Relaxed point defects in GeHf3O8 (I-42m)

Each is one defect in a periodic cell, named by the atoms that it adds and removes. Nearby atoms may have rearranged, and its site needn't be the most stable one. Unless it was free, the lattice is the bulk crystal's, which may come from another functional.

One O vacancy (Ge5Hf15O39, charge +2), loosely relaxed in r2SCAN:
59
Lattice="7.4761 2.492 -5.2205 -2.492 7.4761 -5.2205 7.4761 2.492 5.2205" pbc="T T T"
Hf 4.964 7.448 -7.815
Hf 7.515 9.885 -7.724
O 4.007 8.978 -6.866
O 6.018 6.038 -6.823
O 3.596 6.379 -6.154
O 1.437 8.57 -6.2
O 6.468 8.628 -6.097
Ge 2.475 7.447 -5.263
Hf 4.997 4.976 -5.218
Ge 7.468 7.439 -5.208
Hf 9.909 9.865 -5.139
O 3.621 3.53 -4.327
O 3.492 8.544 -4.255
O 11.32 11.319 -4.263
O 1.442 6.381 -4.246
O 6.354 6.438 -4.227
O 8.574 8.471 -4.232
O 1.003 3.975 -3.568
O 8.923 5.828 -3.622
O 4.004 5.928 -3.569
O 8.951 10.932 -3.57
O 6.046 3.986 -3.533
O -1.003 6.007 -3.511
O 10.948 8.908 -3.53
O 5.934 9.001 -3.492
Hf 5.023 2.459 -2.656
Hf 4.978 7.416 -2.687
Hf 2.485 4.963 -2.642
Hf 9.909 7.402 -2.608
Hf 7.465 9.969 -2.564
Hf 7.405 5.053 -2.485
O 8.439 3.459 -1.809
O 1.549 1.573 -1.666
O 3.568 3.531 -1.696
O 11.519 6.46 -1.724
O 1.601 6.49 -1.632
O 6.463 6.603 -1.596
O 8.495 8.471 -1.628
O 3.622 8.66 -1.618
O 11.068 3.877 -1.002
O 1.123 3.956 -0.962
O 8.906 6.064 -0.965
O 6.141 3.99 -0.887
O 3.952 6.139 -0.919
O 14.054 6.267 -0.82
O 6.229 9.087 -0.802
Ge 4.622 9.646 -0.395
Hf 2.575 2.593 -0.138
Hf 7.478 2.51 0.014
Ge 5.011 5.041 0.021
Ge 9.99 4.961 -0.033
Hf 7.497 7.516 0.067
O 3.938 3.868 0.893
O 8.88 3.892 0.882
O 6.068 6.089 1.009
O 3.26 1.443 1.551
O 6.461 3.45 1.723
Hf 4.825 2.45 2.435
Hf 7.446 4.979 2.621

One O vacancy (Ge5Hf15O39, charge -2), loosely relaxed in r2SCAN:
59
Lattice="7.4761 2.492 -5.2205 -2.492 7.4761 -5.2205 7.4761 2.492 5.2205" pbc="T T T"
Hf 4.97 7.506 -7.851
Hf 7.533 9.927 -7.87
O 5.952 5.977 -6.887
O 3.999 8.982 -6.88
O 1.45 8.525 -6.205
O 6.404 8.591 -6.156
O 3.596 6.395 -6.146
Hf 5.035 4.957 -5.216
Ge 2.509 7.473 -5.227
Ge 7.488 7.497 -5.235
Hf 10.03 10.025 -5.217
Ge 7.732 2.745 -5.042
O 3.556 3.578 -4.268
O 1.45 6.38 -4.277
O 6.362 6.469 -4.281
O 3.564 8.594 -4.304
O 8.559 8.569 -4.283
O 11.463 11.408 -4.286
O 1.007 3.973 -3.575
O 8.985 5.97 -3.556
O 5.962 9.007 -3.56
O 8.975 10.958 -3.565
O 5.868 4.017 -3.498
O -0.931 5.875 -3.517
O 4.003 5.978 -3.522
O 10.946 8.996 -3.541
Hf 7.447 5.001 -2.683
Hf 4.954 2.473 -2.581
Hf 2.503 4.952 -2.596
Hf 9.993 7.445 -2.626
Hf 5.001 7.497 -2.591
Hf 7.485 9.93 -2.599
O 8.437 3.447 -1.848
O 1.486 1.484 -1.728
O 1.543 6.483 -1.658
O 6.498 6.488 -1.674
O 3.432 8.405 -1.716
O 8.486 8.442 -1.676
O 3.445 3.438 -1.625
O 11.463 6.487 -1.636
O 1.053 3.948 -0.996
O 8.895 6.07 -0.962
O 6.033 8.848 -0.955
O 6.057 3.882 -0.917
O 11.065 3.913 -0.926
O 13.818 5.984 -0.943
O 3.928 6.059 -0.904
Hf 2.345 2.347 0.042
Hf 7.481 2.506 -0.025
Ge 4.976 4.952 0.031
Ge 9.974 5.004 -0.018
Hf 7.448 7.499 -0.027
O 8.88 3.89 0.847
O 6.077 6.041 0.935
O 3.908 3.917 1.007
O 3.448 1.536 1.703
O 6.507 3.488 1.664
Hf 5.018 2.51 2.635
Hf 7.456 5.012 2.622

One O vacancy (Ge5Hf15O39, charge -4), loosely relaxed in r2SCAN:
59
Lattice="7.4761 2.492 -5.2205 -2.492 7.4761 -5.2205 7.4761 2.492 5.2205" pbc="T T T"
Hf 7.556 10.009 -7.961
Hf 5.004 7.378 -7.857
O 4.081 8.929 -6.986
O 6.015 5.97 -6.821
O 1.618 8.606 -6.207
O 3.683 6.454 -6.132
O 6.376 8.511 -6.116
Hf 5.036 9.956 -5.31
Hf 4.999 4.982 -5.218
Ge 7.48 7.426 -5.243
Ge 2.586 7.496 -5.198
Hf 9.936 10.015 -5.245
Ge 7.619 2.68 -5.044
O 3.613 3.537 -4.288
O 8.646 8.384 -4.291
O 3.762 8.522 -4.335
O 11.235 11.385 -4.334
O 1.613 6.33 -4.249
O 6.403 6.411 -4.233
O 1.13 4.028 -3.553
O 5.933 4.003 -3.578
O 8.858 5.669 -3.584
O 4.084 5.95 -3.512
O -1.039 6.066 -3.542
O 10.945 8.919 -3.541
O 6.036 9.043 -3.515
O 8.859 10.896 -3.528
Hf 9.881 7.311 -2.752
Hf 5.029 2.413 -2.652
Hf 4.931 7.576 -2.565
Hf 2.574 5.039 -2.53
Hf 7.311 4.969 -2.474
Hf 7.451 9.944 -2.394
O 8.546 3.458 -1.83
O 3.341 8.512 -1.771
O 1.483 1.558 -1.702
O 3.534 3.463 -1.651
O 1.377 6.455 -1.655
O 6.412 6.5 -1.575
O 11.381 6.561 -1.598
O 8.497 8.419 -1.65
O 6.244 3.743 -1.09
O 1.08 3.871 -0.964
O 8.854 6.07 -0.997
O 13.771 6.067 -0.984
O 3.715 6.238 -1.033
O 5.88 8.808 -0.963
O 11.009 3.95 -0.935
Hf 2.522 2.351 0.009
Ge 4.963 5.003 0.023
Ge 9.933 5.043 -0.005
Hf 7.451 7.643 0.055
O 8.763 4 0.838
O 3.682 3.772 1.137
O 6.241 6.246 1.133
O 3.682 1.433 1.614
O 6.455 3.527 1.61
Hf 7.48 5.069 2.522
Hf 4.973 2.661 2.643

One O vacancy (Ge5Hf15O39, charge -3, atomic moments summing to 0.7 μB), loosely relaxed in r2SCAN:
59
Lattice="7.4761 2.492 -5.2205 -2.492 7.4761 -5.2205 7.4761 2.492 5.2205" pbc="T T T"
Hf 5.028 7.413 -7.899
Hf 7.569 9.989 -7.854
O 4.036 8.882 -6.952
O 5.986 5.981 -6.845
O 3.614 6.393 -6.165
O 1.503 8.568 -6.184
O 6.397 8.532 -6.139
Hf 5.006 9.943 -5.308
Hf 4.997 4.975 -5.239
Ge 7.471 7.441 -5.217
Ge 2.548 7.475 -5.242
Hf 9.989 10.027 -5.247
Ge 7.634 2.704 -5.055
O 3.625 3.528 -4.277
O 1.494 6.388 -4.274
O 3.662 8.539 -4.334
O 8.59 8.457 -4.261
O 11.317 11.394 -4.336
O 6.367 6.42 -4.245
O 5.935 4.013 -3.589
O 4.03 5.967 -3.563
O -0.996 6.091 -3.563
O 10.97 8.926 -3.575
O 1.137 4.006 -3.53
O 8.842 5.768 -3.549
O 5.979 9.005 -3.532
O 8.933 10.915 -3.533
Hf 9.914 7.359 -2.708
Hf 5.033 2.446 -2.629
Hf 4.925 7.527 -2.56
Hf 7.458 9.932 -2.557
Hf 2.578 5.022 -2.536
Hf 7.324 4.966 -2.493
O 8.524 3.46 -1.809
O 1.52 1.52 -1.726
O 8.478 8.444 -1.665
O 3.388 8.539 -1.747
O 3.536 3.482 -1.632
O 1.428 6.433 -1.626
O 6.429 6.496 -1.581
O 11.399 6.511 -1.601
O 6.218 3.718 -1.109
O 3.773 6.259 -1.067
O 13.823 6.09 -0.999
O 1.053 3.855 -0.93
O 11.017 3.908 -0.918
O 8.862 6.069 -0.941
O 6.023 8.876 -0.933
Hf 2.492 2.418 0.029
Ge 4.964 4.988 0.023
Ge 9.955 5.014 0.014
Hf 7.462 7.549 0.054
O 8.826 3.928 0.865
O 3.688 3.786 1.132
O 6.265 6.24 1.119
O 6.463 3.528 1.593
O 3.575 1.458 1.671
Hf 4.976 2.63 2.602
Hf 7.478 5.037 2.564
